Relaxed structures: 4H SiC(0001)A on R-3m LiRhO2(0001)

4 cells of SiC(0001)A on 4 of LiRhO2(0001), with [1-210] along [2-1-10]; the film is strained by −1.3% and −1.3% in the plane and +0.4% along its normal. The learned potential PET-MAD placed the film on the substrate, for up to three pairs of terminations. DFT then relaxed up to 6 Å on each side of the interface, with the rest of the substrate held and the rest of the film rigid, and the same atoms of each slab alone.

The interface (40 C, 16 Li, 32 O, 16 Rh and 40 Si atoms), relaxed in r2SCAN+rVV10:
144
Lattice="3.0343 5.2556 0 -6.0686 0 0 0 0 57.6" pbc="T T F"
Li -3.034 3.55 7.194
Li 0 3.55 7.194
O -1.518 2.678 7.967
O 1.516 2.678 7.967
O -3.035 5.221 8.037
O -0.001 5.221 8.037
Rh -3.036 1.746 9.056
Rh -0.002 1.746 9.056
Rh -1.519 4.392 9.128
Rh 1.516 4.392 9.128
O -4.554 0.913 10.161
O -1.52 0.913 10.161
O -3.035 3.472 10.193
O -0.001 3.472 10.193
Li -4.548 2.633 11.405
Li -1.514 2.633 11.405
Li -3.029 5.253 11.423
Li 0.005 5.253 11.423
O -3.034 1.752 12.641
O 0 1.752 12.641
O -1.517 4.38 12.641
O 1.517 4.38 12.641
Rh -4.551 0.876 13.726
Rh -1.517 0.876 13.726
Rh -3.034 3.504 13.726
Rh 0 3.504 13.726
O -3.034 0 14.811
O 0 0 14.811
O -1.517 2.628 14.811
O 1.517 2.628 14.811
Li -3.034 1.752 16.055
Li 0 1.752 16.055
Li -1.517 4.38 16.055
Li 1.517 4.38 16.055
O -4.551 0.876 17.298
O -1.517 0.876 17.298
O -3.034 3.504 17.298
O 0 3.504 17.298
Rh -3.034 0 18.384
Rh 0 0 18.384
Rh -1.517 2.628 18.384
Rh 1.517 2.628 18.384
O -3.034 1.752 19.469
O 0 1.752 19.469
O -1.517 4.38 19.469
O 1.517 4.38 19.469
Li -4.563 0.874 20.693
Li -1.503 0.871 20.68
Li -3.038 3.518 20.693
Li 0.002 3.506 20.674
O -3.031 0.01 21.95
O -4.525 2.616 21.953
O -1.52 2.623 21.951
O -3.022 5.252 21.952
Rh -3.012 1.742 23.047
Rh 0 1.754 23.015
Rh -1.509 4.378 23.028
Rh 1.519 4.385 23.015
O -0.008 3.513 23.996
O -1.497 0.869 24.135
O -4.53 0.877 24.181
O -3.021 3.491 24.18
Li 1.299 2.757 24.931
Si -1.439 0.834 25.926
Li -0.106 3.582 25.897
Si -4.52 0.783 26.016
Si -2.937 3.533 26.017
C -2.985 1.729 26.45
C 0.06 1.692 26.447
C 1.601 4.362 26.445
C -1.546 4.399 26.587
Si 0.041 1.735 28.326
Si 1.556 4.359 28.323
Si -2.99 1.731 28.39
Si -1.48 4.362 28.404
C -4.512 2.61 28.983
C -1.473 2.603 29.001
C -3.006 5.243 29.025
C 0.048 5.236 29.001
Si -4.514 2.61 30.884
Si -1.475 2.605 30.894
Si -3 5.239 30.891
Si 0.044 5.236 30.893
C -2.995 1.733 31.532
C 0.039 1.733 31.532
C -1.478 4.361 31.532
C 1.556 4.361 31.532
Si -2.995 1.734 33.414
Si 0.039 1.734 33.414
Si -1.478 4.361 33.414
Si 1.557 4.361 33.414
C -4.512 0.857 34.05
C -1.478 0.857 34.05
C -2.995 3.485 34.05
C 0.039 3.485 34.05
Si -4.512 0.857 35.939
Si -1.478 0.857 35.939
Si -2.995 3.485 35.939
Si 0.039 3.485 35.939
C -2.995 1.733 36.581
C 0.039 1.733 36.581
C -1.478 4.361 36.581
C 1.556 4.361 36.581
Si -2.995 1.733 38.463
Si 0.039 1.733 38.463
Si -1.478 4.361 38.463
Si 1.556 4.361 38.463
C -4.512 2.609 39.1
C -1.478 2.609 39.1
C -2.995 5.237 39.1
C 0.039 5.237 39.1
Si -4.512 2.609 40.989
Si -1.478 2.609 40.989
Si -2.995 5.237 40.989
Si 0.04 5.237 40.989
C -2.995 1.733 41.631
C 0.039 1.733 41.631
C -1.478 4.361 41.631
C 1.556 4.361 41.631
Si -2.995 1.734 43.513
Si 0.039 1.734 43.513
Si -1.478 4.361 43.513
Si 1.557 4.361 43.513
C -4.512 0.857 44.149
C -1.478 0.857 44.149
C -2.995 3.485 44.149
C 0.039 3.485 44.149
Si -4.547 0.837 46.036
Si -1.442 0.836 46.036
Si -2.995 3.527 46.035
Si 0.04 3.484 46.085
C -2.995 1.734 46.484
C 0.039 1.74 46.727
C -1.471 4.358 46.727
C 1.55 4.358 46.727
Si -2.995 1.737 48.258
Si -1.493 4.369 48.749
Si 0.038 1.713 48.75
Si 1.572 4.369 48.751
C -2.995 5.235 49.13
C -2.995 0.106 49.203
C -4.407 2.546 49.203
C -1.586 2.546 49.204
Si -2.995 1.728 50.45

The strained slab of 4H SiC(0001)A alone (40 C and 40 Si atoms), relaxed in r2SCAN+rVV10:
80
Lattice="3.0343 5.2556 0 -6.0686 0 0 0 0 38.4" pbc="T T F"
Si -4.547 0.83 7.077
Si -1.423 0.827 7.08
Si -2.987 3.536 7.08
C 0.049 1.748 7.332
C 1.551 4.35 7.339
C -1.453 4.35 7.331
C -2.985 1.731 7.375
Si 0.048 1.748 9.22
Si 1.549 4.349 9.221
Si -1.454 4.35 9.22
Si -2.986 1.731 9.334
C -4.508 2.608 9.89
C -1.464 2.61 9.889
C -2.987 5.234 9.894
C 0.047 5.23 9.89
Si -4.508 2.609 11.789
Si -1.465 2.609 11.789
Si -2.986 5.234 11.768
Si 0.048 5.229 11.789
C -2.986 1.731 12.419
C 0.048 1.731 12.419
C -1.469 4.359 12.419
C 1.565 4.359 12.419
Si -2.986 1.731 14.302
Si 0.048 1.731 14.302
Si -1.469 4.359 14.302
Si 1.565 4.359 14.302
C -4.504 0.855 14.938
C -1.469 0.855 14.938
C -2.986 3.482 14.938
C 0.048 3.482 14.938
Si -4.504 0.855 16.827
Si -1.47 0.855 16.827
Si -2.987 3.483 16.827
Si 0.048 3.483 16.827
C -2.987 1.731 17.468
C 0.048 1.731 17.468
C -1.469 4.359 17.468
C 1.565 4.359 17.468
Si -2.987 1.731 19.35
Si 0.048 1.731 19.35
Si -1.47 4.359 19.35
Si 1.565 4.359 19.35
C -4.504 2.607 19.987
C -1.47 2.607 19.987
C -2.987 5.235 19.987
C 0.048 5.235 19.987
Si -4.503 2.607 21.877
Si -1.469 2.607 21.877
Si -2.986 5.235 21.877
Si 0.048 5.235 21.877
C -2.986 1.731 22.519
C 0.048 1.731 22.519
C -1.469 4.359 22.519
C 1.565 4.359 22.519
Si -2.986 1.731 24.401
Si 0.048 1.731 24.401
Si -1.469 4.359 24.401
Si 1.565 4.359 24.401
C -4.504 0.855 25.037
C -1.469 0.855 25.037
C -2.986 3.482 25.037
C 0.048 3.482 25.037
Si -4.539 0.834 26.924
Si -1.433 0.834 26.924
Si -2.986 3.525 26.923
Si 0.048 3.482 26.972
C -2.987 1.731 27.372
C 0.048 1.737 27.615
C -1.462 4.355 27.614
C 1.559 4.356 27.615
Si -2.987 1.735 29.146
Si 0.046 1.711 29.638
Si -1.484 4.367 29.637
Si 1.58 4.367 29.639
C -2.986 5.232 30.017
C -2.986 0.104 30.091
C -4.399 2.544 30.091
C -1.577 2.544 30.091
Si -2.987 1.726 31.337
